Relaxed structures from a DFT study of these cases:
- the reaction O-[C5H13O2Si]* + MoO2Cl2 → O-MoO2Cl* + [C5H13O2Si]Cl at a full inhibitor layer of trimethoxy(propyl)silane (bound by Si(nPr)(OMe)3 + H* → SiC5H13O2* + CH4O; 0.7 per nm²) on methylated amorphous SiO2 (a model of SiOCH), with 2.8 Si-CH3 and 1.4 OH per nm²
- the reaction O-H* + MoO2Cl2 → O-MoO2Cl* + HCl at a full inhibitor layer of trimethoxy(propyl)silane (bound by Si(nPr)(OMe)3 + H* → SiC5H13O2* + CH4O; 0.7 per nm²) on methylated amorphous SiO2 (a model of SiOCH), with 2.8 Si-CH3 and 1.4 OH per nm²
- MoO2Cl2 adsorbed on a full inhibitor layer of trimethoxy(propyl)silane (bound by Si(nPr)(OMe)3 + H* → SiC5H13O2* + CH4O; 0.7 per nm²) on methylated amorphous SiO2 (a model of SiOCH), with 2.8 Si-CH3 and 1.4 OH per nm²

They can include metastable forms and reference structures, such as a clean host or a free molecule. Learned potentials proposed many of the starting structures, and made any amorphous part.

A slab (C9Cl2H32MoO60Si30), relaxed in r2SCAN+rVV10 with the first 34 atoms held:
134
Lattice="12.0481 0 0 -0.1842 12.0409 0 0 0 27.5" pbc="T T F"
H 6.495 8.504 6
H 1.397 2.37 6.221
H 5.891 4.253 6.189
H 11.44 11.547 6.235
O 0.269 11.591 6.618
O 0.771 2.226 6.933
O 8.161 3.645 7.092
H 10.633 4.226 7.212
Si 6.606 3.958 7.436
Si 6.571 8.685 7.449
Si 0.771 0.764 7.654
O 7.192 10.182 7.743
H 2.94 4.14 7.884
Si 9.444 3.98 8.027
O 5.941 2.668 8.148
O 7.549 7.546 8.092
O 5.076 8.57 8.086
O 2.237 0.405 8.21
O 6.488 5.182 8.481
O 9.145 0.083 8.704
O 11.695 0.874 8.784
O 9.067 5.368 8.81
O 3.884 10.753 8.875
O 9.703 2.679 8.951
Si 7.654 6.183 8.968
Si 7.948 10.878 9
Si 3.326 0.06 9.347
Si 10.2 1.178 9.301
Si 4.285 9.267 9.312
O 8.806 9.659 9.647
O 2.968 8.441 9.835
O 6.863 11.426 10.101
O 5.329 9.28 10.562
O 2.308 11.819 10.685
Si 3.02 4.3 9.328
O 3.031 5.895 9.454
O 4.473 1.163 9.662
Si 5.366 2.513 9.667
O 4.385 3.744 9.992
O 1.807 3.604 10.151
O 7.313 6.458 10.519
Si 2.85 7.019 10.57
O 6.539 2.626 10.8
O 10.324 1.093 10.904
Si 9.199 9.488 11.217
O 1.4 6.768 11.257
O 11.733 3.262 11.536
O 10.67 10.045 11.501
O 4.131 7.03 11.58
Si 1.305 3.317 11.666
O 9.024 7.973 11.719
Si 7.089 11.475 11.715
Si 10.465 2.344 11.921
O 9.037 3.165 11.864
Si 4.975 8.392 11.915
Si 7.577 2.418 12.029
Si 7.685 7.089 11.952
Si 2 0.292 12.131
O 7.938 0.853 12.059
O 8.161 10.349 12.099
O 1.975 1.929 12.213
O 0.305 11.85 12.342
O 6.414 7.954 12.516
O 1.689 4.574 12.646
Si 1.152 6.122 12.732
O 5.856 11.294 12.744
Si 11.418 10.631 12.808
O 4.003 9.244 12.878
O 8.027 5.968 13.04
O 2.726 11.591 13.247
O 11.694 6.114 13.345
O 0.253 9.387 13.33
O 10.748 1.845 13.417
O 7.051 2.771 13.522
O 1.913 7.201 13.687
H 9.216 3.878 13.752
O 10.379 11.275 13.892
Si 3.356 10.268 13.955
Si 1.127 8.483 14.349
Si 5.949 11.278 14.409
Si 10.292 0.733 14.499
O 9.142 4.255 14.639
Si 8.513 5.764 14.582
H 7.032 9.143 14.731
H 8.261 10.402 14.709
O 8.741 1.03 14.823
O 6.198 0.757 14.936
Si 7.352 1.894 14.902
H 3.957 2.715 14.895
Si 11.328 6.447 14.937
O 2.29 9.467 14.886
H 1.552 2.091 15.048
O 9.736 6.771 14.986
O 4.516 10.742 14.951
C 7.258 10.162 15.053
H 6.219 5.525 15.404
O 0.085 7.817 15.393
H 2.572 0.746 15.516
C 7.104 6.08 15.721
H 6.866 7.146 15.692
O 11.143 0.955 15.831
C 2.247 1.745 15.822
H 11.43 4.128 15.76
C 3.455 2.67 15.864
H 0.935 4.974 15.922
O 3.57 6.234 15.928
C 11.898 5.077 16.023
H 3.156 3.686 16.134
H 7.243 10.187 16.146
C 7.216 2.807 16.488
H 6.37 3.495 16.485
H 4.18 2.32 16.603
H 8.122 3.353 16.738
O 0.28 11.007 16.733
H 7.342 5.816 16.753
Si 0.058 0.516 17.065
H 11.686 5.298 17.072
C 1.508 1.652 17.164
H 7.025 2.063 17.266
H 1.165 2.644 17.48
Mo 3.729 6.751 17.514
H 0.815 9.185 17.497
H 2.104 10.406 17.524
Cl 4.815 8.716 17.593
C 1.033 10.239 17.668
H 9.299 0.295 17.884
H 2.192 1.304 17.947
O 2.175 6.946 18.115
O 11.272 0.611 18.465
H 9.951 10.905 18.532
C 9.841 11.99 18.628
Cl 4.778 5.154 18.705
H 0.765 10.491 18.7
H 9.647 0.18 19.624

A slab (C9Cl2H32MoO60Si30), relaxed in r2SCAN+rVV10 with the first 34 atoms held:
134
Lattice="12.0481 0 0 -0.1842 12.0409 0 0 0 27.5" pbc="T T F"
H 6.495 8.504 6
H 1.397 2.37 6.221
H 5.891 4.253 6.189
H 11.44 11.547 6.235
O 0.269 11.591 6.618
O 0.771 2.226 6.933
O 8.161 3.645 7.092
H 10.633 4.226 7.212
Si 6.606 3.958 7.436
Si 6.571 8.685 7.449
Si 0.771 0.764 7.654
O 7.192 10.182 7.743
H 2.94 4.14 7.884
Si 9.444 3.98 8.027
O 5.941 2.668 8.148
O 7.549 7.546 8.092
O 5.076 8.57 8.086
O 2.237 0.405 8.21
O 6.488 5.182 8.481
O 9.145 0.083 8.704
O 11.695 0.874 8.784
O 9.067 5.368 8.81
O 3.884 10.753 8.875
O 9.703 2.679 8.951
Si 7.654 6.183 8.968
Si 7.948 10.878 9
Si 3.326 0.06 9.347
Si 10.2 1.178 9.301
Si 4.285 9.267 9.312
O 8.806 9.659 9.647
O 2.968 8.441 9.835
O 6.863 11.426 10.101
O 5.329 9.28 10.562
O 2.308 11.819 10.685
Si 3.016 4.3 9.33
O 3.016 5.895 9.464
O 4.472 1.164 9.662
Si 5.365 2.514 9.668
O 4.384 3.745 9.99
O 1.804 3.602 10.152
O 7.312 6.461 10.518
Si 2.851 7.022 10.578
O 6.536 2.626 10.804
O 10.326 1.09 10.904
Si 9.201 9.486 11.215
O 1.408 6.784 11.284
O 11.729 3.262 11.54
O 10.675 10.042 11.491
O 4.138 7.03 11.58
Si 1.301 3.317 11.667
O 9.025 7.971 11.719
Si 7.091 11.472 11.715
Si 10.464 2.342 11.921
O 9.037 3.162 11.863
Si 4.977 8.395 11.915
Si 7.576 2.415 12.032
Si 7.684 7.089 11.953
Si 2.005 0.293 12.132
O 7.938 0.851 12.059
O 8.168 10.35 12.098
O 1.971 1.929 12.213
O 0.313 11.84 12.349
O 6.416 7.96 12.515
O 1.685 4.572 12.649
O 5.86 11.284 12.746
Si 1.153 6.122 12.75
Si 11.427 10.615 12.801
O 3.995 9.246 12.87
O 8.016 5.965 13.039
O 2.741 11.605 13.249
O 0.259 9.362 13.307
O 10.749 1.832 13.415
O 11.692 6.128 13.35
O 7.058 2.765 13.527
H 9.215 3.892 13.746
O 1.923 7.174 13.735
O 10.388 11.256 13.89
Si 3.358 10.272 13.952
Si 1.129 8.479 14.354
Si 5.953 11.267 14.412
Si 10.292 0.715 14.488
O 9.152 4.268 14.634
Si 8.501 5.769 14.585
H 3.8 2.98 14.749
H 7.055 9.137 14.7
H 8.267 10.409 14.75
O 8.748 1.018 14.829
O 6.202 0.748 14.934
Si 7.356 1.885 14.907
Si 11.308 6.469 14.938
O 2.281 9.479 14.872
H 1.401 2.346 15.003
O 9.718 6.794 14.971
O 4.521 10.728 14.952
C 7.259 10.148 15.057
H 2.457 0.991 15.348
H 6.213 5.513 15.42
O 0.068 7.84 15.394
C 2.141 1.971 15.719
C 3.35 2.898 15.741
C 7.099 6.07 15.73
H 6.848 7.133 15.714
O 11.157 0.921 15.82
H 11.427 4.15 15.751
H 0.907 5.025 15.986
C 11.865 5.106 16.037
H 3.073 3.902 16.074
H 7.207 10.14 16.15
H 4.109 2.515 16.427
C 7.218 2.801 16.487
H 6.346 3.454 16.494
H 8.104 3.384 16.718
O 0.483 11.093 16.709
H 7.341 5.802 16.759
Si 0.141 0.561 17.008
C 1.485 1.813 17.102
H 11.599 5.308 17.076
H 7.074 2.059 17.277
H 2.391 10.633 17.391
H 1.096 2.776 17.451
H 1.173 9.35 17.535
C 1.348 10.42 17.632
H 10.036 10.905 17.631
H 2.228 1.5 17.842
H 9.257 0.348 17.906
C 9.866 11.75 18.301
O 11.271 0.48 18.419
H 1.14 10.723 18.663
Cl 10.216 3.187 18.763
H 9.607 11.39 19.293
O 1.006 1.578 20.081
Mo 11.409 1.886 20.275
O 10.664 0.575 21.023
Cl 11.388 3.464 21.9

A slab (C9H32O58Si30), relaxed in r2SCAN+rVV10 with the first 34 atoms held:
129
Lattice="12.0481 0 0 -0.1842 12.0409 0 0 0 27.5" pbc="T T F"
H 6.495 8.504 6
H 1.397 2.37 6.221
H 5.891 4.253 6.189
H 11.44 11.547 6.235
O 0.269 11.591 6.618
O 0.771 2.226 6.933
O 8.161 3.645 7.092
H 10.633 4.226 7.212
Si 6.606 3.958 7.436
Si 6.571 8.685 7.449
Si 0.771 0.764 7.654
O 7.192 10.182 7.743
H 2.94 4.14 7.884
Si 9.444 3.98 8.027
O 5.941 2.668 8.148
O 7.549 7.546 8.092
O 5.076 8.57 8.086
O 2.237 0.405 8.21
O 6.488 5.182 8.481
O 9.145 0.083 8.704
O 11.695 0.874 8.784
O 9.067 5.368 8.81
O 3.884 10.753 8.875
O 9.703 2.679 8.951
Si 7.654 6.183 8.968
Si 7.948 10.878 9
Si 3.326 0.06 9.347
Si 10.2 1.178 9.301
Si 4.285 9.267 9.312
O 8.806 9.659 9.647
O 2.968 8.441 9.835
O 6.863 11.426 10.101
O 5.329 9.28 10.562
O 2.308 11.819 10.685
Si 3.014 4.299 9.33
O 3.009 5.894 9.466
O 4.472 1.165 9.662
Si 5.365 2.515 9.669
O 4.384 3.747 9.99
O 1.802 3.596 10.15
O 7.309 6.463 10.517
Si 2.849 7.023 10.58
O 6.535 2.629 10.807
O 10.326 1.089 10.904
Si 9.203 9.487 11.215
O 1.407 6.79 11.289
O 11.729 3.259 11.541
O 10.676 10.04 11.495
O 4.138 7.029 11.579
Si 1.301 3.312 11.666
O 9.027 7.97 11.717
Si 7.09 11.471 11.716
Si 10.464 2.338 11.924
O 9.037 3.161 11.866
Si 4.976 8.395 11.915
Si 7.576 2.415 12.033
Si 7.684 7.091 11.95
Si 2.006 0.29 12.134
O 7.936 0.851 12.056
O 8.168 10.349 12.098
O 1.972 1.926 12.213
O 0.316 11.833 12.351
O 6.416 7.961 12.516
O 1.688 4.571 12.645
O 5.861 11.285 12.749
Si 1.156 6.118 12.752
Si 11.43 10.61 12.807
O 3.995 9.243 12.871
O 8.015 5.962 13.031
O 2.743 11.601 13.25
O 0.261 9.352 13.309
O 10.751 1.826 13.415
O 11.694 6.119 13.353
O 7.059 2.761 13.532
H 9.214 3.885 13.736
O 1.925 7.167 13.74
O 10.397 11.252 13.898
Si 3.359 10.268 13.955
Si 1.13 8.473 14.358
Si 5.954 11.265 14.416
Si 10.303 0.712 14.498
O 9.16 4.265 14.623
Si 8.502 5.763 14.576
H 7.042 9.133 14.722
H 8.268 10.394 14.725
O 8.749 1.001 14.817
H 3.872 3.03 14.802
O 6.201 0.747 14.942
Si 7.366 1.875 14.906
Si 11.307 6.46 14.939
O 2.282 9.474 14.875
H 1.481 2.336 14.999
O 9.716 6.789 14.971
O 4.522 10.725 14.956
C 7.263 10.147 15.058
H 2.56 1.008 15.373
H 6.213 5.485 15.406
O 0.069 7.828 15.398
C 2.212 1.981 15.735
H 11.429 4.133 15.725
C 7.091 6.054 15.717
H 6.829 7.114 15.695
O 11.157 0.945 15.827
C 3.395 2.939 15.782
H 0.891 5.018 16.018
C 11.849 5.089 16.04
H 3.083 3.938 16.102
H 7.237 10.16 16.151
H 4.146 2.58 16.49
C 7.264 2.784 16.497
H 6.409 3.458 16.528
H 8.17 3.344 16.715
H 7.332 5.793 16.748
O 0.442 11.099 16.711
Si 0.136 0.586 17.034
C 1.521 1.805 17.094
H 11.553 5.274 17.075
H 7.119 2.032 17.278
H 2.326 10.561 17.4
H 1.137 2.766 17.454
H 1.057 9.328 17.535
C 1.271 10.393 17.631
H 2.251 1.473 17.844
H 9.416 0.165 17.992
O 11.387 0.646 18.458
H 10.237 10.838 18.526
H 1.073 10.701 18.665
C 10.035 11.905 18.674
H 9.889 0.023 19.701

A slab (C9Cl2H32MoO60Si30), relaxed in r2SCAN+rVV10 with the first 34 atoms held:
134
Lattice="12.0481 0 0 -0.1842 12.0409 0 0 0 27.5" pbc="T T F"
H 6.495 8.504 6
H 1.397 2.37 6.221
H 5.891 4.253 6.189
H 11.44 11.547 6.235
O 0.269 11.591 6.618
O 0.771 2.226 6.933
O 8.161 3.645 7.092
H 10.633 4.226 7.212
Si 6.606 3.958 7.436
Si 6.571 8.685 7.449
Si 0.771 0.764 7.654
O 7.192 10.182 7.743
H 2.94 4.14 7.884
Si 9.444 3.98 8.027
O 5.941 2.668 8.148
O 7.549 7.546 8.092
O 5.076 8.57 8.086
O 2.237 0.405 8.21
O 6.488 5.182 8.481
O 9.145 0.083 8.704
O 11.695 0.874 8.784
O 9.067 5.368 8.81
O 3.884 10.753 8.875
O 9.703 2.679 8.951
Si 7.654 6.183 8.968
Si 7.948 10.878 9
Si 3.326 0.06 9.347
Si 10.2 1.178 9.301
Si 4.285 9.267 9.312
O 8.806 9.659 9.647
O 2.968 8.441 9.835
O 6.863 11.426 10.101
O 5.329 9.28 10.562
O 2.308 11.819 10.685
Si 3.023 4.285 9.322
O 3.033 5.882 9.453
O 4.473 1.162 9.662
Si 5.364 2.514 9.662
O 4.386 3.744 9.993
O 1.814 3.547 10.112
O 7.318 6.383 10.542
Si 2.857 7.016 10.556
O 6.542 2.642 10.775
O 10.346 1.093 10.904
O 1.396 6.77 11.222
Si 9.195 9.49 11.208
O 11.758 3.266 11.534
O 10.672 10.006 11.526
Si 1.327 3.283 11.637
O 4.125 7.04 11.579
O 9.013 7.958 11.635
O 9.061 3.197 11.707
Si 7.092 11.496 11.727
Si 10.461 2.379 11.896
Si 7.703 7.062 11.948
Si 4.979 8.394 11.924
Si 7.623 2.475 11.969
Si 1.973 0.26 12.13
O 7.918 0.889 12.053
O 8.162 10.356 12.096
O 1.959 1.894 12.217
O 0.287 11.8 12.357
O 6.418 7.919 12.508
O 1.781 4.553 12.57
Si 1.189 6.076 12.674
Si 11.377 10.611 12.85
O 5.892 11.293 12.805
O 4.03 9.249 12.908
O 8.142 6.075 13.154
O 2.677 11.54 13.242
O 11.737 5.965 13.286
O 10.689 1.89 13.409
O 7.164 2.917 13.457
O 0.137 9.343 13.456
O 1.903 7.165 13.66
O 10.309 11.306 13.867
H 10.07 8.421 14.031
Si 3.306 10.233 13.971
H 8.421 9.026 14.078
Cl 4.627 4.911 14.172
Si 1.07 8.39 14.384
Si 10.229 0.764 14.471
Si 5.858 11.445 14.463
Si 8.645 6.616 14.623
C 9.129 8.376 14.578
O 6.079 0.981 14.823
O 8.672 1.063 14.794
Si 7.335 2.014 14.822
Si 11.543 6.047 14.934
O 2.237 9.406 14.884
O 4.414 10.858 14.961
O 9.95 5.824 15.188
H 8.099 10.693 15.277
O 0.061 7.557 15.37
H 1.693 1.828 15.467
O 4.933 7.837 15.469
H 6.83 9.459 15.484
C 7.053 10.524 15.499
H 0.027 3.751 15.568
H 1.486 4.755 15.575
O 7.393 6.295 15.646
H 9.323 8.758 15.581
H 4.1 2.334 15.749
Mo 5.531 6.278 15.713
O 11.092 0.959 15.804
C 0.422 4.737 15.823
H 2.552 0.396 15.99
C 2.232 1.392 16.317
C 7.333 3.046 16.335
H 8.096 3.825 16.308
H 6.358 3.506 16.505
H 6.855 10.877 16.518
C 3.459 2.239 16.626
O 11.864 10.784 16.744
H 4.231 10.677 16.813
H 0.33 4.871 16.903
H 3.169 3.243 16.95
Si 11.8 0.318 17.129
H 7.536 2.408 17.198
O 5.034 5.789 17.242
H 4.048 1.788 17.428
C 1.288 1.255 17.517
H 0.035 8.892 17.503
H 8.902 0.248 17.551
C 0.356 9.906 17.737
H 1.447 9.947 17.729
H 1.002 2.248 17.885
Cl 4.252 10.707 18.111
H 1.814 0.769 18.347
H 9.354 10.817 18.318
O 10.791 0.441 18.405
C 9.307 11.908 18.392
H -0.002 10.17 18.738
H 8.991 0.136 19.322

A slab (C9ClH31MoO60Si30), relaxed in r2SCAN+rVV10 with the first 34 atoms held:
132
Lattice="12.0481 0 0 -0.1842 12.0409 0 0 0 27.5" pbc="T T F"
H 6.495 8.504 6
H 1.397 2.37 6.221
H 5.891 4.253 6.189
H 11.44 11.547 6.235
O 0.269 11.591 6.618
O 0.771 2.226 6.933
O 8.161 3.645 7.092
H 10.633 4.226 7.212
Si 6.606 3.958 7.436
Si 6.571 8.685 7.449
Si 0.771 0.764 7.654
O 7.192 10.182 7.743
H 2.94 4.14 7.884
Si 9.444 3.98 8.027
O 5.941 2.668 8.148
O 7.549 7.546 8.092
O 5.076 8.57 8.086
O 2.237 0.405 8.21
O 6.488 5.182 8.481
O 9.145 0.083 8.704
O 11.695 0.874 8.784
O 9.067 5.368 8.81
O 3.884 10.753 8.875
O 9.703 2.679 8.951
Si 7.654 6.183 8.968
Si 7.948 10.878 9
Si 3.326 0.06 9.347
Si 10.2 1.178 9.301
Si 4.285 9.267 9.312
O 8.806 9.659 9.647
O 2.968 8.441 9.835
O 6.863 11.426 10.101
O 5.329 9.28 10.562
O 2.308 11.819 10.685
Si 3.025 4.286 9.321
O 3.038 5.882 9.454
O 4.473 1.162 9.662
Si 5.365 2.513 9.663
O 4.388 3.744 9.994
O 1.816 3.548 10.112
O 7.316 6.384 10.542
Si 2.858 7.016 10.556
O 6.543 2.642 10.776
O 10.347 1.093 10.904
O 1.395 6.766 11.218
Si 9.193 9.49 11.208
O 11.759 3.267 11.531
O 10.671 10.006 11.521
Si 1.327 3.281 11.635
O 4.124 7.042 11.582
O 9.011 7.959 11.637
O 9.063 3.2 11.706
Si 7.092 11.498 11.73
Si 10.463 2.38 11.893
Si 7.699 7.064 11.947
Si 4.976 8.399 11.927
O 7.925 0.89 12.049
Si 7.627 2.474 11.966
Si 1.972 0.258 12.13
O 8.162 10.357 12.097
O 1.958 1.893 12.217
O 0.282 11.801 12.349
O 6.416 7.92 12.509
O 1.779 4.55 12.571
Si 1.188 6.073 12.669
Si 11.38 10.608 12.843
O 5.898 11.302 12.813
O 4.029 9.253 12.912
O 8.14 6.075 13.152
O 2.665 11.536 13.246
O 11.734 5.965 13.281
O 10.693 1.89 13.406
O 0.137 9.337 13.446
O 7.173 2.913 13.457
O 1.903 7.158 13.658
O 10.317 11.301 13.868
H 10.064 8.431 14.042
Si 3.311 10.239 13.984
Cl 4.636 4.894 14.145
H 8.413 9.029 14.082
Si 1.073 8.388 14.375
Si 10.236 0.76 14.464
Si 5.843 11.446 14.475
Si 8.644 6.616 14.62
C 9.12 8.379 14.582
O 6.087 0.985 14.836
O 8.682 1.055 14.795
Si 7.347 2.01 14.821
Si 11.542 6.051 14.927
O 2.235 9.401 14.882
O 4.408 10.871 14.964
O 9.95 5.828 15.186
H 8.088 10.697 15.307
O 0.062 7.56 15.366
H 1.75 1.862 15.458
O 4.925 7.808 15.468
H 6.82 9.458 15.488
C 7.039 10.523 15.513
H 0.018 3.755 15.567
H 1.482 4.752 15.56
O 7.393 6.287 15.643
H 9.306 8.756 15.589
Mo 5.531 6.252 15.697
O 11.103 0.959 15.797
H 4.149 2.378 15.784
C 0.42 4.74 15.817
H 2.606 0.445 16.023
C 2.273 1.443 16.326
C 7.37 3.048 16.331
H 8.142 3.818 16.291
H 6.404 3.521 16.514
H 6.825 10.87 16.53
C 3.488 2.302 16.646
O -0.068 10.822 16.719
H 3.189 3.311 16.943
H 0.337 4.879 16.897
Si 11.844 0.342 17.11
H 7.579 2.41 17.193
O 5.035 5.748 17.225
H 8.962 0.203 17.518
C 1.301 1.326 17.507
H 4.062 1.872 17.472
H 0.297 8.956 17.484
H 1.673 10.073 17.572
C 0.589 9.988 17.676
H 0.988 2.324 17.837
H 9.425 10.777 18.284
O 10.838 0.416 18.394
H 1.811 0.877 18.368
C 9.363 11.867 18.364
H 0.303 10.25 18.7
H 9.033 0.084 19.29

A slab (C9H32O58Si30), relaxed in r2SCAN+rVV10 with the first 34 atoms held:
129
Lattice="12.0481 0 0 -0.1842 12.0409 0 0 0 27.5" pbc="T T F"
H 6.495 8.504 6
H 1.397 2.37 6.221
H 5.891 4.253 6.189
H 11.44 11.547 6.235
O 0.269 11.591 6.618
O 0.771 2.226 6.933
O 8.161 3.645 7.092
H 10.633 4.226 7.212
Si 6.606 3.958 7.436
Si 6.571 8.685 7.449
Si 0.771 0.764 7.654
O 7.192 10.182 7.743
H 2.94 4.14 7.884
Si 9.444 3.98 8.027
O 5.941 2.668 8.148
O 7.549 7.546 8.092
O 5.076 8.57 8.086
O 2.237 0.405 8.21
O 6.488 5.182 8.481
O 9.145 0.083 8.704
O 11.695 0.874 8.784
O 9.067 5.368 8.81
O 3.884 10.753 8.875
O 9.703 2.679 8.951
Si 7.654 6.183 8.968
Si 7.948 10.878 9
Si 3.326 0.06 9.347
Si 10.2 1.178 9.301
Si 4.285 9.267 9.312
O 8.806 9.659 9.647
O 2.968 8.441 9.835
O 6.863 11.426 10.101
O 5.329 9.28 10.562
O 2.308 11.819 10.685
Si 3.016 4.301 9.331
O 3.009 5.896 9.466
O 4.471 1.165 9.662
Si 5.365 2.516 9.669
O 4.385 3.749 9.988
O 1.805 3.601 10.154
O 7.311 6.461 10.517
Si 2.848 7.023 10.581
O 6.535 2.626 10.807
O 10.326 1.09 10.904
Si 9.201 9.487 11.216
O 1.408 6.787 11.295
O 11.729 3.265 11.536
O 10.673 10.044 11.5
O 4.138 7.03 11.579
Si 1.3 3.318 11.668
O 9.024 7.971 11.718
Si 7.09 11.471 11.715
Si 10.465 2.342 11.92
O 9.037 3.162 11.86
Si 4.975 8.395 11.916
Si 7.578 2.416 12.033
Si 7.682 7.09 11.952
Si 2.005 0.292 12.13
O 7.934 0.85 12.063
O 8.167 10.35 12.098
O 1.968 1.927 12.212
O 0.317 11.835 12.354
O 6.415 7.961 12.515
O 1.687 4.573 12.652
O 5.858 11.278 12.742
Si 1.157 6.122 12.762
Si 11.423 10.618 12.811
O 3.993 9.241 12.874
O 8.01 5.964 13.037
O 2.747 11.604 13.243
O 0.251 9.361 13.32
O 10.755 1.838 13.413
O 11.699 6.116 13.373
O 7.067 2.768 13.532
O 1.925 7.179 13.744
H 9.223 3.891 13.758
O 10.398 11.27 13.903
Si 3.359 10.272 13.953
Si 1.126 8.482 14.365
Si 5.958 11.26 14.408
Si 10.315 0.732 14.509
O 9.151 4.275 14.642
Si 8.499 5.775 14.581
H 7.066 9.132 14.696
H 8.272 10.41 14.734
O 8.767 1.032 14.843
O 6.216 0.743 14.924
Si 7.369 1.882 14.907
O 2.274 9.493 14.878
H 2.191 0.994 14.994
Si 11.301 6.473 14.954
O 9.711 6.807 14.962
C 7.267 10.145 15.049
O 4.523 10.73 14.952
H 1.587 2.599 15.308
H 6.226 5.475 15.445
O 0.069 7.838 15.406
C 7.097 6.065 15.732
H 6.815 7.119 15.695
O 11.179 0.953 15.835
C 1.928 1.682 15.803
H 11.399 4.157 15.784
H 4.06 1.972 15.987
H 0.854 5.044 16.106
C 11.813 5.118 16.086
H 7.228 10.142 16.142
C 7.201 2.787 16.494
H 6.296 3.395 16.516
C 3.186 1.98 16.643
Si 0.52 0.872 16.684
H 8.06 3.413 16.72
H 3.057 4.138 16.652
H 7.356 5.828 16.764
O 0.557 11.306 16.891
H 11.486 5.326 17.107
H 2.55 10.812 17.23
H 7.1 2.028 17.274
H 3.358 1.179 17.37
C 3.103 3.315 17.37
C 1.573 10.752 17.716
H 1.335 9.701 17.882
H 2.213 3.367 17.999
H 3.977 3.477 18.005
O 0.3 1.615 18.12
H 10.318 1.454 18.537
H 1.62 11.264 18.683
C 11.289 1.253 18.996
H 11.339 0.193 19.262
H 11.382 1.849 19.904

A slab (C9Cl2H32MoO60Si30), relaxed in r2SCAN+rVV10 with the first 34 atoms held:
134
Lattice="12.0481 0 0 -0.1842 12.0409 0 0 0 27.5" pbc="T T F"
H 6.495 8.504 6
H 1.397 2.37 6.221
H 5.891 4.253 6.189
H 11.44 11.547 6.235
O 0.269 11.591 6.618
O 0.771 2.226 6.933
O 8.161 3.645 7.092
H 10.633 4.226 7.212
Si 6.606 3.958 7.436
Si 6.571 8.685 7.449
Si 0.771 0.764 7.654
O 7.192 10.182 7.743
H 2.94 4.14 7.884
Si 9.444 3.98 8.027
O 5.941 2.668 8.148
O 7.549 7.546 8.092
O 5.076 8.57 8.086
O 2.237 0.405 8.21
O 6.488 5.182 8.481
O 9.145 0.083 8.704
O 11.695 0.874 8.784
O 9.067 5.368 8.81
O 3.884 10.753 8.875
O 9.703 2.679 8.951
Si 7.654 6.183 8.968
Si 7.948 10.878 9
Si 3.326 0.06 9.347
Si 10.2 1.178 9.301
Si 4.285 9.267 9.312
O 8.806 9.659 9.647
O 2.968 8.441 9.835
O 6.863 11.426 10.101
O 5.329 9.28 10.562
O 2.308 11.819 10.685
Si 3.015 4.301 9.33
O 3.014 5.896 9.469
O 4.475 1.164 9.665
Si 5.369 2.516 9.671
O 4.379 3.742 9.992
O 1.794 3.608 10.146
O 7.299 6.469 10.513
Si 2.85 7.024 10.584
O 6.545 2.643 10.803
O 10.332 1.094 10.909
Si 9.202 9.479 11.212
O 1.412 6.785 11.301
O 10.684 10.023 11.469
O 11.729 3.269 11.556
O 4.137 7.034 11.584
Si 1.3 3.322 11.663
O 9.016 7.966 11.719
Si 7.091 11.467 11.716
O 9.052 3.143 11.914
Si 7.666 7.095 11.95
Si 4.969 8.403 11.918
O 7.923 0.852 12.05
Si 10.483 2.326 11.952
Si 7.574 2.418 12.043
Si 2.005 0.294 12.125
O 8.183 10.357 12.095
O 1.965 1.927 12.193
O 0.319 11.828 12.336
O 6.409 7.977 12.517
O 1.707 4.569 12.648
Si 1.175 6.117 12.77
Si 11.436 10.598 12.776
O 5.869 11.261 12.753
O 3.977 9.249 12.868
O 7.967 5.957 13.028
O 2.75 11.621 13.247
O 0.281 9.349 13.271
O 10.825 1.808 13.441
O 11.725 6.103 13.392
O 7.037 2.769 13.533
H 9.223 3.925 13.727
O 1.95 7.18 13.744
O 10.398 11.236 13.864
Si 3.361 10.285 13.951
H 3.471 2.713 14.069
Si 1.141 8.483 14.341
Si 5.971 11.245 14.422
Si 10.302 0.688 14.488
O 9.18 4.311 14.613
Si 8.501 5.799 14.562
O 8.755 1.03 14.745
H 7.046 9.108 14.747
H 8.275 10.363 14.728
O 6.22 0.729 14.934
H 2.017 0.979 14.932
Si 7.362 1.875 14.901
Si 11.277 6.514 14.947
O 9.695 6.872 14.879
O 2.26 9.518 14.875
O 4.525 10.724 14.955
C 7.271 10.126 15.069
H 1.187 2.499 15.172
C 3.364 2.666 15.155
H 2.565 4.669 15.35
H 4.316 4.594 15.415
O 0.073 7.866 15.381
C 2.063 1.922 15.486
H 4.212 2.088 15.524
H 6.297 5.407 15.545
C 3.405 4.078 15.72
H 6.789 7.096 15.698
H 11.391 4.215 15.825
C 7.139 6.064 15.762
O 11.105 0.773 15.902
C 11.685 5.206 16.167
H 7.26 10.16 16.161
H 0.703 5.203 16.394
C 7.261 2.759 16.501
H 6.306 3.274 16.619
H 8.075 3.46 16.658
H 3.364 4.082 16.814
H 7.462 5.887 16.788
H 11.161 5.404 17.105
O 10.806 10.137 17.051
Si 1.863 1.45 17.256
H 7.318 1.982 17.268
H 1.253 9.975 17.341
O 0.93 12.004 17.428
Mo 10.587 11.749 17.466
O 8.911 11.934 17.542
H 2.723 10.945 17.608
C 1.67 10.833 17.86
O 3.32 1.397 17.957
Cl 0.648 2.743 18.303
H 1.544 10.712 18.937
C 3.584 1.323 19.355
H 4.597 0.943 19.482
Cl 11.033 11.948 19.719
H 3.509 2.316 19.802
H 2.883 0.656 19.865
